Relaxed structures from a DFT study of one CH4 molecule in amorphous SiOCN with 11% H (modelled as Si40O40N18C10H14)

They can include metastable forms, forms that only their symmetry keeps from distorting, and reference structures, such as a clean host or a free molecule. Many lattices were held, and may come from another functional. Learned potentials proposed many of the starting structures, and made any amorphous part.

A cell of the film with one added CH4 (11 C, 18 H, 18 N, 40 O and 40 Si atoms), relaxed in r2SCAN+rVV10:
127
Lattice="11.6475 0.0188 0.1176 0.0186 11.5256 -0.0268 0.1177 -0.0266 11.4698" pbc="T T T"
O 2.376 11.372 0.011
O 0.14 4.116 0.343
H 6.244 3.096 0.38
Si 7.429 5.048 0.422
N 4.081 5.8 0.383
Si 5.236 7.094 0.612
C 9.304 5.112 0.743
O 11.594 6.921 0.74
O 7.443 9.306 0.728
Si 8.046 7.811 0.763
O 0.082 0.779 0.891
Si 10.33 3.565 0.948
Si 8.103 10.794 0.948
N 6.844 6.576 1.019
H 3.681 8.882 1.001
N 6.6 3.68 1.145
Si 11.227 10.794 1.276
C 4.408 8.385 1.651
Si 3.411 5.137 1.838
O 1.795 5.265 1.817
N 9.628 10.487 1.83
H 5.116 9.162 1.948
Si 0.711 6.489 2.042
O 7.186 0.065 2.063
O 4.019 3.659 2.127
N 9.051 7.663 2.129
O 0.68 10.246 2.191
Si 9.382 5.996 2.396
Si 5.591 3.351 2.529
H 2.024 2.177 2.835
H 11.246 2.18 2.777
C 10.547 3.025 2.774
N 1.682 7.765 2.811
Si 9.505 9.119 2.906
H 2.712 0.559 3.052
O 5.651 1.82 3.08
H 9.589 2.628 3.146
O 3.857 6.094 3.066
Si 3.441 7.68 3.052
O 8.285 5.177 3.282
C 10.965 5.995 3.276
Si 6.389 0.396 3.442
Si 0.827 9.163 3.367
C 2.251 1.402 3.569
O 5.348 10.673 3.664
O 5.924 4.358 3.768
N 10.865 8.784 3.9
O 8.252 9.323 3.929
H 1.339 1.071 4.069
Si 11.079 4.339 4.06
H 2.953 1.796 4.309
Si 7.033 5.394 4.285
O 6.684 6.996 4.292
H 1.783 3.961 4.389
Si 10.662 7.242 4.645
N 3.886 8.342 4.563
O 1.564 9.93 4.576
H 8.478 0.348 4.718
N 0.925 4.289 4.823
Si 7.705 8.142 4.924
Si 4.935 9.695 4.914
C 7.437 0.561 5.001
H 7.414 1.61 5.335
O 10.051 4.475 5.354
N 9.105 7.127 5.435
O 0.173 6.911 5.607
O 7.506 5.002 5.809
O 2.628 6.125 5.842
Si 1.1 5.6 5.928
C 6.562 9.239 5.931
Si 3.351 7.553 6.047
Si 2.23 10.172 6.011
N 3.913 10.585 5.993
Si 9.04 5.47 6.159
Si 7.067 11.04 6.49
O 4.736 7.213 6.787
O 1.374 11.368 6.76
N 2.341 8.667 6.927
O 5.769 0.217 7.33
Si 5.943 8.175 7.292
H 3.608 2.028 7.402
O 0.665 5.225 7.439
Si 4.54 10.73 7.603
O 8.184 11.068 7.663
N 9.532 5.257 7.791
H 2.237 3.045 7.89
O 6.862 7.065 8.108
Si 1.797 0.572 8.222
C 2.816 2.151 8.154
N 5.3 9.335 8.348
H 8.921 5.737 8.456
Si 11.065 4.99 8.56
Si 2.31 9.121 8.586
C 3.088 10.856 8.746
O 9.517 1.437 8.883
O 0.755 9.24 8.987
O 4.675 5.771 9.086
Si 8.865 11.46 9.078
O 9.988 10.293 9.189
N 11.556 3.494 9.333
Si 6.19 6.341 9.425
C 0.434 0.59 9.56
H 7.299 4.303 9.602
O 3.191 8.235 9.648
Si 10.761 2.016 9.757
O 11.056 6.038 9.818
Si 11.471 10.38 9.795
Si 3.501 2.34 9.891
Si 4.752 8.787 9.853
O 2.208 4.965 10.089
N 7.166 5.139 10.174
O 4.424 3.594 10.254
Si 3.834 5.109 10.309
O 4.456 1.105 10.367
Si 3.72 11.2 10.429
Si 1.118 3.807 10.48
N 5.761 7.62 10.493
H 6.917 11.248 10.597
C 7.938 0.072 10.758
H 7.853 1.15 10.946
N 2.071 2.428 10.897
O 4.754 10.06 10.881
O 9.234 7.525 10.998
Si 1.309 0.919 11.17
O 10.108 2.361 11.274
Si 10.428 6.399 11.265
O 11.451 9.961 11.355

A cell of the film with one added CH4 (11 C, 18 H, 18 N, 40 O and 40 Si atoms), relaxed in r2SCAN+rVV10:
127
Lattice="11.6475 0.0188 0.1176 0.0186 11.5256 -0.0268 0.1177 -0.0266 11.4698" pbc="T T T"
O 2.369 11.37 0.01
O 0.141 4.135 0.323
H 6.228 3.098 0.379
Si 7.426 5.044 0.426
N 4.081 5.789 0.384
Si 5.234 7.086 0.614
C 9.302 5.115 0.741
O 11.59 6.93 0.73
O 7.436 9.304 0.731
Si 8.043 7.811 0.764
O 0.076 0.782 0.883
Si 10.337 3.576 0.94
Si 8.093 10.793 0.949
N 6.843 6.573 1.021
H 3.689 8.885 1.007
N 6.583 3.68 1.146
Si 11.219 10.798 1.271
C 4.412 8.377 1.654
Si 3.401 5.133 1.838
O 1.788 5.275 1.809
N 9.622 10.492 1.828
Si 0.708 6.503 2.033
H 5.127 9.146 1.955
O 7.175 0.065 2.062
O 3.996 3.651 2.143
N 9.049 7.667 2.129
O 0.674 10.259 2.188
Si 9.383 6 2.394
Si 5.575 3.347 2.531
H 11.355 2.244 2.732
C 10.596 3.035 2.758
N 1.681 7.776 2.804
Si 9.504 9.125 2.906
O 5.629 1.813 3.077
H 9.68 2.557 3.14
O 3.846 6.09 3.067
Si 3.439 7.678 3.052
O 8.288 5.174 3.278
C 10.967 6.008 3.268
Si 6.367 0.389 3.437
Si 0.83 9.177 3.363
O 5.337 10.659 3.656
O 5.922 4.357 3.765
N 10.868 8.793 3.898
O 8.252 9.327 3.93
Si 11.091 4.353 4.049
Si 7.035 5.392 4.279
O 6.688 6.994 4.29
H 1.802 4.008 4.357
Si 10.667 7.25 4.642
N 3.886 8.334 4.566
O 1.578 9.953 4.563
H 8.448 0.348 4.707
N 0.939 4.299 4.809
H 11.04 1.096 4.916
Si 7.707 8.144 4.923
Si 4.939 9.685 4.914
C 7.409 0.557 4.995
H 7.384 1.607 5.324
O 10.067 4.5 5.344
N 9.109 7.133 5.434
O 0.182 6.919 5.6
H 9.773 1.964 5.846
O 7.513 5.001 5.801
O 2.634 6.119 5.848
C 10.68 1.364 5.913
Si 1.102 5.604 5.923
C 6.564 9.236 5.932
Si 2.243 10.162 6.006
N 3.924 10.575 5.996
Si 3.356 7.546 6.05
Si 9.044 5.477 6.152
H 11.454 1.952 6.411
H 10.485 0.452 6.475
Si 7.06 11.04 6.49
O 4.742 7.209 6.789
O 1.4 11.351 6.767
N 2.343 8.66 6.925
O 5.768 0.215 7.341
Si 5.947 8.172 7.296
H 3.619 2.014 7.404
O 0.656 5.222 7.429
Si 4.542 10.723 7.609
O 8.182 11.071 7.661
N 9.527 5.249 7.784
H 2.249 3.038 7.883
O 6.867 7.061 8.111
Si 1.804 0.564 8.225
C 2.824 2.142 8.153
N 5.304 9.329 8.353
H 8.906 5.711 8.452
Si 11.059 4.987 8.553
Si 2.309 9.117 8.584
C 3.091 10.848 8.752
O 9.5 1.44 8.901
O 0.752 9.238 8.984
O 4.679 5.763 9.085
Si 8.855 11.46 9.081
O 9.984 10.297 9.183
N 11.555 3.491 9.322
Si 6.192 6.336 9.426
C 0.431 0.589 9.553
H 7.285 4.291 9.61
O 3.189 8.227 9.645
Si 10.757 2.017 9.754
O 11.048 6.037 9.809
Si 11.467 10.38 9.791
Si 3.502 2.333 9.892
Si 4.749 8.78 9.856
O 2.213 4.961 10.075
N 7.166 5.133 10.176
O 4.427 3.587 10.255
Si 3.837 5.102 10.307
O 4.454 1.098 10.374
Si 3.718 11.193 10.436
Si 1.119 3.808 10.466
N 5.758 7.613 10.495
H 6.905 11.239 10.599
C 7.925 0.066 10.759
H 7.838 1.145 10.944
N 2.067 2.428 10.891
O 4.749 10.051 10.888
O 9.227 7.526 10.996
Si 1.304 0.918 11.164
O 10.114 2.369 11.273
Si 10.423 6.402 11.258
O 11.442 9.962 11.351

A cell of the film with one added CH4 (11 C, 18 H, 18 N, 40 O and 40 Si atoms), relaxed in r2SCAN+rVV10:
127
Lattice="11.6475 0.0188 0.1176 0.0186 11.5256 -0.0268 0.1177 -0.0266 11.4698" pbc="T T T"
O 2.374 11.374 0.004
O 0.136 4.126 0.334
H 6.231 3.1 0.383
Si 7.425 5.047 0.434
N 4.079 5.796 0.395
Si 5.235 7.091 0.621
C 9.303 5.111 0.742
O 11.591 6.922 0.732
O 7.441 9.307 0.726
Si 8.044 7.812 0.764
O 0.077 0.781 0.881
Si 10.331 3.566 0.943
Si 8.098 10.796 0.941
N 6.843 6.577 1.03
H 3.697 8.897 1.012
N 6.586 3.679 1.153
Si 11.225 10.796 1.268
C 4.415 8.383 1.659
Si 3.405 5.13 1.847
O 1.791 5.267 1.816
N 9.626 10.491 1.822
Si 0.711 6.495 2.034
H 5.133 9.148 1.966
O 7.18 0.069 2.056
N 9.055 7.666 2.126
O 4.001 3.647 2.151
O 0.681 10.258 2.185
Si 9.388 5.999 2.39
Si 5.581 3.346 2.539
H 11.325 2.217 2.749
C 10.582 3.023 2.767
N 1.683 7.772 2.802
Si 9.508 9.124 2.9
O 5.65 1.817 3.099
H 9.653 2.569 3.148
O 3.849 6.09 3.073
Si 3.44 7.678 3.052
O 8.29 5.173 3.269
C 10.969 6.001 3.27
Si 6.391 0.389 3.442
Si 0.833 9.174 3.357
O 5.354 10.665 3.665
O 5.923 4.363 3.767
N 10.871 8.791 3.891
O 8.256 9.328 3.924
Si 11.086 4.345 4.051
Si 7.036 5.403 4.266
O 6.691 7.004 4.265
H 1.795 4.002 4.359
Si 10.67 7.25 4.637
N 3.886 8.336 4.564
O 1.574 9.95 4.56
H 8.485 0.295 4.703
N 0.933 4.288 4.814
Si 7.709 8.143 4.913
Si 4.937 9.687 4.913
C 7.451 0.537 4.994
H 7.462 1.586 5.324
O 10.059 4.48 5.346
N 9.113 7.135 5.426
O 0.179 6.913 5.599
O 7.515 5.028 5.787
O 2.629 6.119 5.84
Si 1.1 5.599 5.923
C 6.566 9.223 5.93
Si 3.352 7.547 6.046
Si 2.231 10.169 6.005
N 3.913 10.577 5.99
Si 9.048 5.48 6.146
Si 7.075 11.018 6.485
H 6.007 2.622 6.811
O 4.738 7.198 6.78
O 1.377 11.367 6.755
N 2.339 8.662 6.922
O 5.774 0.176 7.327
Si 5.943 8.159 7.293
H 3.612 2.018 7.405
O 0.659 5.224 7.431
H 7.537 3.05 7.605
Si 4.536 10.707 7.601
C 6.449 3.058 7.705
O 8.194 11.063 7.655
H 6.086 4.082 7.787
N 9.53 5.255 7.778
H 2.238 3.04 7.877
O 6.859 7.052 8.116
Si 1.797 0.567 8.218
C 2.816 2.148 8.151
N 5.291 9.313 8.347
H 8.903 5.711 8.446
H 6.15 2.467 8.572
Si 11.059 4.989 8.553
Si 2.305 9.115 8.582
C 3.085 10.848 8.742
O 9.518 1.435 8.878
O 0.748 9.236 8.978
O 4.668 5.774 9.101
Si 8.863 11.46 9.074
O 9.983 10.291 9.195
N 11.553 3.494 9.326
Si 6.188 6.337 9.439
C 0.432 0.586 9.553
H 7.274 4.298 9.623
O 3.181 8.229 9.65
Si 10.76 2.016 9.752
O 11.048 6.037 9.81
Si 11.468 10.377 9.791
Si 3.494 2.341 9.89
Si 4.743 8.777 9.856
O 2.202 4.971 10.088
N 7.164 5.139 10.191
O 4.409 3.594 10.277
Si 3.826 5.111 10.322
O 4.452 1.103 10.357
Si 3.717 11.197 10.424
Si 1.113 3.81 10.473
N 5.756 7.618 10.503
H 6.909 11.25 10.59
C 7.929 0.074 10.751
H 7.845 1.153 10.938
N 2.062 2.429 10.891
O 4.748 10.057 10.877
O 9.227 7.522 10.996
Si 1.305 0.918 11.162
O 10.109 2.363 11.269
Si 10.423 6.398 11.259
O 11.456 9.957 11.352

A cell of the film with one added CH4 (11 C, 18 H, 18 N, 40 O and 40 Si atoms), relaxed in r2SCAN+rVV10:
127
Lattice="11.6475 0.0188 0.1176 0.0186 11.5256 -0.0268 0.1177 -0.0266 11.4698" pbc="T T T"
O 2.406 11.393 0.058
H 6.272 3.119 0.422
O 0.17 4.137 0.389
N 4.113 5.822 0.427
Si 7.46 5.07 0.464
Si 5.267 7.116 0.655
C 9.335 5.135 0.785
O 11.626 6.942 0.783
Si 8.078 7.832 0.806
O 7.473 9.326 0.771
O 0.109 0.799 0.933
Si 10.358 3.587 0.991
H 3.716 8.908 1.048
Si 8.132 10.815 0.99
N 6.876 6.598 1.061
N 6.63 3.702 1.188
Si 11.256 10.813 1.317
C 4.442 8.406 1.696
Si 3.443 5.159 1.881
O 1.828 5.287 1.859
N 9.658 10.508 1.872
H 5.151 9.181 1.995
O 7.216 0.086 2.106
Si 0.743 6.51 2.085
O 4.051 3.682 2.172
N 9.082 7.684 2.172
O 0.709 10.263 2.231
Si 9.413 6.017 2.439
Si 5.622 3.373 2.572
H 2.059 2.222 2.822
H 11.279 2.205 2.815
C 10.577 3.046 2.817
H 2.737 0.586 2.931
N 1.714 7.786 2.854
Si 9.537 9.14 2.949
O 5.682 1.841 3.121
O 3.889 6.115 3.111
Si 3.473 7.701 3.095
H 9.621 2.644 3.19
O 8.316 5.198 3.325
C 10.996 6.016 3.318
Si 0.859 9.185 3.409
Si 6.419 0.417 3.484
C 2.256 1.387 3.497
O 5.38 10.694 3.707
O 5.956 4.379 3.812
H 1.325 1.015 3.927
N 10.897 8.804 3.942
O 8.284 9.345 3.973
Si 11.109 4.359 4.101
H 2.929 1.712 4.295
Si 7.065 5.416 4.329
O 6.715 7.017 4.335
H 1.813 3.965 4.441
N 3.917 8.364 4.607
O 1.597 9.955 4.617
Si 10.694 7.263 4.688
H 8.508 0.37 4.76
N 0.956 4.31 4.863
C 7.467 0.583 5.043
Si 7.737 8.164 4.967
Si 4.967 9.716 4.957
H 7.444 1.632 5.377
O 10.082 4.496 5.396
N 9.137 7.148 5.478
O 0.204 6.928 5.649
O 7.538 5.024 5.852
O 2.66 6.147 5.885
Si 1.132 5.619 5.97
C 6.594 9.261 5.974
N 3.946 10.607 6.037
Si 3.381 7.576 6.091
Si 2.263 10.196 6.053
Si 9.072 5.492 6.202
Si 7.098 11.062 6.533
O 4.766 7.238 6.831
O 1.41 11.395 6.803
N 2.371 8.691 6.969
Si 5.974 8.198 7.336
O 5.802 0.239 7.374
H 3.644 2.05 7.451
O 0.697 5.244 7.481
Si 4.572 10.752 7.648
O 8.217 11.09 7.704
N 9.565 5.279 7.833
H 2.271 3.067 7.937
C 2.85 2.173 8.202
O 6.893 7.086 8.151
Si 1.83 0.594 8.268
N 5.333 9.357 8.393
H 8.953 5.758 8.498
Si 11.097 5.011 8.603
Si 2.341 9.143 8.628
C 3.12 10.877 8.79
O 9.548 1.458 8.927
O 0.786 9.263 9.028
O 4.705 5.79 9.13
Si 8.894 11.481 9.12
O 10.019 10.315 9.231
N 11.587 3.515 9.378
Si 6.22 6.362 9.467
C 0.465 0.611 9.604
H 7.326 4.323 9.646
O 3.222 8.255 9.689
Si 10.791 2.038 9.801
Si 11.501 10.402 9.837
Si 3.532 2.361 9.939
O 11.088 6.059 9.86
Si 4.782 8.808 9.896
O 2.239 4.985 10.134
N 7.197 5.16 10.216
O 4.456 3.615 10.302
O 4.487 1.125 10.416
Si 3.865 5.13 10.355
Si 1.149 3.828 10.526
N 5.791 7.641 10.536
Si 3.75 11.22 10.475
H 6.946 11.261 10.637
C 7.964 0.091 10.799
N 2.102 2.45 10.945
O 4.783 10.079 10.927
H 7.874 1.169 10.986
O 9.266 7.547 11.041
Si 1.339 0.94 11.215
O 10.137 2.384 11.317
Si 10.46 6.421 11.308
O 11.481 9.98 11.397

A cell of the film with one added CH4 (11 C, 18 H, 18 N, 40 O and 40 Si atoms), relaxed in r2SCAN+rVV10:
127
Lattice="11.6475 0.0188 0.1176 0.0186 11.5256 -0.0268 0.1177 -0.0266 11.4698" pbc="T T T"
H 6.31 3.082 0.339
O 0.224 4.101 0.291
Si 7.513 5.023 0.393
N 4.167 5.772 0.354
O 0.032 6.88 0.572
Si 5.323 7.067 0.581
C 9.39 5.087 0.7
Si 8.131 7.788 0.723
O 7.529 9.283 0.688
O 0.167 0.759 0.84
Si 10.419 3.542 0.901
Si 8.187 10.773 0.902
N 6.931 6.552 0.99
H 3.782 8.87 0.969
N 6.672 3.655 1.11
Si 11.316 10.773 1.228
C 4.502 8.36 1.617
Si 3.492 5.105 1.805
O 1.878 5.242 1.774
N 9.716 10.467 1.781
H 5.217 9.127 1.922
O 7.271 0.045 2.018
Si 0.798 6.471 1.992
O 4.088 3.623 2.109
N 9.143 7.642 2.084
O 0.771 10.237 2.146
Si 9.475 5.975 2.349
Si 5.668 3.322 2.498
H 11.405 2.189 2.711
C 10.667 3 2.725
N 1.771 7.748 2.76
Si 9.596 9.1 2.858
O 3.936 6.066 3.032
Si 3.528 7.654 3.01
O 5.739 1.794 3.059
H 9.734 2.552 3.106
O 8.378 5.149 3.228
C 11.057 5.977 3.228
Si 0.921 9.149 3.317
Si 6.48 0.366 3.403
O 5.442 10.642 3.626
O 6.01 4.341 3.724
N 10.959 8.767 3.849
O 8.345 9.306 3.882
Si 11.173 4.321 4.009
Si 7.124 5.38 4.223
O 6.779 6.982 4.221
H 1.882 3.979 4.314
N 3.974 8.312 4.523
O 1.661 9.921 4.523
Si 10.758 7.226 4.595
H 8.573 0.269 4.665
N 1.02 4.264 4.772
Si 7.798 8.12 4.871
Si 5.025 9.663 4.872
C 7.54 0.513 4.955
H 7.555 1.562 5.285
O 10.146 4.456 5.304
N 9.202 7.112 5.384
O 0.268 6.89 5.556
O 7.602 5.006 5.745
O 2.718 6.093 5.8
Si 1.188 5.575 5.881
C 6.655 9.199 5.889
N 4.001 10.552 5.949
Si 3.443 7.52 6.005
Si 2.32 10.142 5.966
Si 9.135 5.458 6.103
Si 7.163 10.994 6.446
O 4.831 7.169 6.736
O 1.466 11.339 6.716
H 6.125 2.596 6.759
N 2.431 8.635 6.884
O 5.862 0.15 7.287
Si 6.033 8.133 7.251
H 3.698 1.996 7.359
O 0.745 5.198 7.388
H 7.624 3.074 7.583
Si 4.624 10.682 7.56
O 8.281 11.037 7.617
C 6.535 3.042 7.664
H 6.133 4.052 7.747
N 9.618 5.234 7.736
H 2.323 3.014 7.836
C 2.904 2.123 8.108
O 6.949 7.027 8.075
Si 1.886 0.542 8.178
N 5.377 9.285 8.304
H 8.995 5.699 8.402
H 6.242 2.435 8.522
Si 11.146 4.965 8.511
Si 2.394 9.09 8.544
C 3.175 10.823 8.702
O 9.606 1.409 8.837
O 0.837 9.212 8.937
Si 8.951 11.434 9.035
O 4.757 5.753 9.059
O 10.072 10.266 9.157
N 11.64 3.47 9.284
Si 6.278 6.314 9.399
C 0.521 0.562 9.512
H 7.368 4.276 9.579
O 3.269 8.206 9.615
Si 10.848 1.991 9.71
Si 3.583 2.318 9.847
O 11.135 6.014 9.768
Si 4.833 8.754 9.816
Si 11.558 10.353 9.752
O 2.29 4.948 10.045
N 7.252 5.115 10.15
O 4.497 3.572 10.232
O 4.541 1.082 10.316
Si 3.914 5.088 10.279
Si 1.201 3.786 10.43
Si 3.807 11.175 10.383
N 5.847 7.595 10.463
H 6.999 11.221 10.55
C 8.018 0.049 10.712
N 2.151 2.406 10.848
O 4.841 10.035 10.836
H 7.93 1.128 10.898
O 9.314 7.499 10.954
Si 1.394 0.895 11.121
O 10.197 2.338 11.228
Si 10.51 6.374 11.217
O 11.548 9.933 11.312
O 2.581 11.325 11.433

A cell of the film with one added CH4 (11 C, 18 H, 18 N, 40 O and 40 Si atoms), relaxed in r2SCAN+rVV10:
127
Lattice="11.6475 0.0188 0.1176 0.0186 11.5256 -0.0268 0.1177 -0.0266 11.4698" pbc="T T T"
O 2.292 11.411 0.037
H 6.151 3.137 0.405
O 0.063 4.174 0.351
N 4.003 5.83 0.41
Si 7.348 5.084 0.452
Si 5.156 7.126 0.64
C 9.224 5.155 0.768
O 11.512 6.971 0.756
Si 7.965 7.851 0.791
O 7.357 9.344 0.758
O 11.646 0.842 1.028
Si 10.26 3.616 0.967
N 6.766 6.613 1.048
H 3.61 8.923 1.034
Si 8.014 10.833 0.975
N 6.505 3.72 1.173
Si 11.142 10.839 1.298
C 4.334 8.417 1.681
O 1.71 5.316 1.835
Si 3.323 5.173 1.864
N 9.543 10.533 1.855
H 5.047 9.188 1.98
O 7.096 0.105 2.088
Si 0.63 6.544 2.059
O 3.918 3.692 2.169
N 8.973 7.708 2.155
O 0.597 10.3 2.216
Si 9.305 6.041 2.42
Si 5.497 3.387 2.558
H 11.268 2.278 2.764
C 10.515 3.075 2.786
N 1.603 7.817 2.832
Si 9.426 9.165 2.933
O 5.552 1.854 3.104
O 3.769 6.13 3.094
Si 3.361 7.718 3.079
H 9.594 2.607 3.169
O 8.211 5.215 3.305
C 10.889 6.049 3.295
Si 0.752 9.217 3.39
Si 6.29 0.429 3.464
O 5.26 10.698 3.683
O 5.846 4.397 3.791
N 10.789 8.834 3.926
O 8.173 9.367 3.955
Si 11.013 4.394 4.076
Si 6.957 5.433 4.306
O 6.609 7.035 4.317
H 1.725 4.056 4.379
N 3.808 8.375 4.593
O 1.499 9.993 4.591
H 8.371 0.383 4.731
Si 10.589 7.291 4.669
N 0.862 4.34 4.834
Si 7.629 8.184 4.949
Si 4.861 9.726 4.941
C 7.333 0.596 5.021
H 10.934 1.23 4.972
H 7.313 1.646 5.348
O 9.99 4.541 5.372
N 9.031 7.174 5.461
O 0.103 6.96 5.627
O 7.436 5.041 5.827
Si 1.024 5.645 5.949
O 2.555 6.16 5.875
C 10.591 1.433 5.989
H 9.671 2.018 5.974
C 6.486 9.276 5.959
Si 2.166 10.202 6.034
N 3.847 10.616 6.024
Si 3.278 7.587 6.077
Si 8.966 5.518 6.179
H 10.427 0.486 6.502
H 11.363 2.01 6.504
Si 6.983 11.08 6.517
O 4.664 7.249 6.815
O 1.323 11.392 6.794
N 2.266 8.701 6.953
Si 5.869 8.212 7.322
O 5.691 0.256 7.368
H 3.541 2.056 7.431
O 0.578 5.262 7.455
Si 4.465 10.764 7.636
O 8.104 11.112 7.687
N 9.45 5.292 7.811
H 2.172 3.08 7.912
O 6.788 7.101 8.138
C 2.747 2.183 8.18
Si 1.727 0.605 8.252
N 5.226 9.369 8.38
H 8.83 5.758 8.478
Si 10.981 5.028 8.579
Si 2.232 9.158 8.612
C 3.015 10.889 8.78
O 9.422 1.48 8.93
O 0.675 9.28 9.012
O 4.601 5.804 9.111
Si 8.776 11.5 9.108
O 9.907 10.338 9.21
N 11.477 3.532 9.349
Si 6.114 6.376 9.453
C 0.354 0.63 9.58
H 7.21 4.333 9.636
O 3.112 8.268 9.673
Si 10.68 2.057 9.781
O 10.971 6.078 9.836
Si 11.389 10.421 9.818
Si 3.425 2.374 9.919
Si 4.672 8.821 9.883
O 2.135 5.002 10.101
N 7.088 5.173 10.203
O 4.35 3.628 10.282
Si 3.759 5.143 10.334
O 4.377 1.14 10.403
Si 1.041 3.848 10.493
N 5.681 7.653 10.522
Si 3.641 11.234 10.463
H 6.827 11.274 10.624
C 7.845 0.104 10.785
N 1.99 2.469 10.918
O 4.673 10.092 10.915
H 7.755 1.183 10.969
O 9.149 7.566 11.021
Si 1.227 0.959 11.191
O 10.036 2.408 11.301
Si 10.346 6.442 11.285
O 11.365 10.004 11.379

A cell of the film with one added CH4 (11 C, 18 H, 18 N, 40 O and 40 Si atoms), relaxed in r2SCAN+rVV10:
127
Lattice="11.8071 -0.0246 -0.1788 -0.0242 11.4162 0.0065 -0.1796 0.0069 11.4107" pbc="T T T"
O 10.581 7.381 -0.138
O 5.897 7.723 -0.055
Si 10.048 10.133 -0.096
Si 5.216 6.209 -0.034
C 0.742 0.799 0.053
C 2.254 3.485 0.053
Si 7.713 4.77 0.348
Si 9.02 7.56 0.295
C 3.33 6.582 0.356
Si 10.785 3.934 0.471
H 3.825 10.599 0.525
N 1.541 9.351 0.644
C 4.276 9.615 0.633
O 4.035 1.297 0.77
Si 1.286 2.336 1.108
N 6.114 5.101 1.06
Si 2.96 8.421 1.129
Si 2.648 5.113 1.328
H 5.133 9.681 1.315
C 9.194 4.327 1.383
N 10.85 10.023 1.422
Si 0.693 10.672 1.376
O 11.761 3.082 1.508
H 9.052 3.381 1.923
N 9.179 7.701 1.989
H 9.306 5.119 2.136
Si 3.878 1.664 2.336
O 2.319 2.216 2.401
Si 5.406 4.259 2.425
O 3.868 4.77 2.382
H 0.331 5.398 2.39
H 8.327 7.85 2.527
Si 10.463 8.736 2.509
O 5.154 2.63 2.571
C 1.373 5.533 2.67
H 5.898 7.812 2.738
O 2.706 8.095 2.701
O 1.281 11.098 2.842
O 0.02 7.937 2.911
Si 1.437 7.269 3.306
O 3.811 0.441 3.394
H 1.586 4.805 3.463
H 8.395 1.773 3.621
C 5.855 8.278 3.728
H 5.124 9.088 3.717
N 6.385 4.45 3.793
O 9.898 9.257 3.945
H 9.289 3.234 4.033
H 6.707 5.397 3.993
H 6.835 8.683 3.996
Si 2.352 0.053 4.077
C 8.611 2.473 4.442
H 5.55 7.539 4.472
H 1.675 2.309 4.582
O 10.362 0.271 4.888
O 1.569 7.559 4.91
O 2.568 10.079 4.899
Si 7.061 3.371 4.975
C 1.696 1.401 5.199
Si 10.439 10.102 5.204
H 0.638 1.146 5.338
Si 1.6 9.018 5.637
Si 9.552 1.468 5.674
O 6.025 2.323 5.687
H 8.834 7.57 5.687
O 0.134 9.686 5.699
O 7.528 4.423 6.088
H 0.739 6.336 6.166
N 8.102 7.102 6.213
O 9.496 9.761 6.478
O 10.685 2.25 6.558
O 9.971 5.057 6.628
O 8.495 0.724 6.673
Si 8.426 5.515 6.809
Si 2.337 1.943 6.883
N 0.763 5.689 6.945
N 6.821 9.774 6.944
O 3.899 1.573 7.026
O 2.381 3.568 7.057
O 5.595 7.353 7.138
O 2.068 8.715 7.13
Si 5.451 1.969 7.168
Si 7.052 8.069 7.17
Si 8.321 10.624 7.213
O 3.583 5.9 7.254
Si 2.219 5.089 7.582
Si 11.218 5.171 7.658
O 4.06 10.297 7.76
O 6.068 0.652 7.885
Si 11.512 2.14 7.96
Si 5.638 10.514 8.05
N 1.218 1.331 8.109
O 5.82 3.21 8.14
Si 4.602 6.702 8.254
O 7.994 5.379 8.362
Si 2.873 9.352 8.368
N -0.029 3.763 8.727
O 10.681 6.246 8.78
N 7.581 7.919 8.822
O 8.48 10.515 8.826
O 10.666 1.177 8.96
N 2.103 5.31 9.307
C 3.693 7.994 9.287
N 1.767 10.221 9.399
Si 7.315 6.372 9.453
Si 1.635 0.513 9.632
Si 5.845 3.907 9.593
C 5.525 5.724 9.575
Si 7.622 9.399 9.675
N 5.958 9.918 9.657
O 3.086 1.231 9.836
Si 1 4.263 10.123
Si 2.437 6.833 10.075
N 0.882 7.583 10.1
Si 11.312 6.572 10.24
O 11.048 9.803 10.192
Si 0.769 9.246 10.444
O 4.728 3.165 10.491
O 7.219 3.746 10.507
Si 4.864 8.9 10.536
Si 10.639 1.259 10.582
O 10.168 2.781 10.84
Si 3.469 2.329 10.96
N 8.001 6.266 11.018
O 9.479 0.28 11.126
N 8.474 9.158 11.125
N -0.17 5.084 11.17
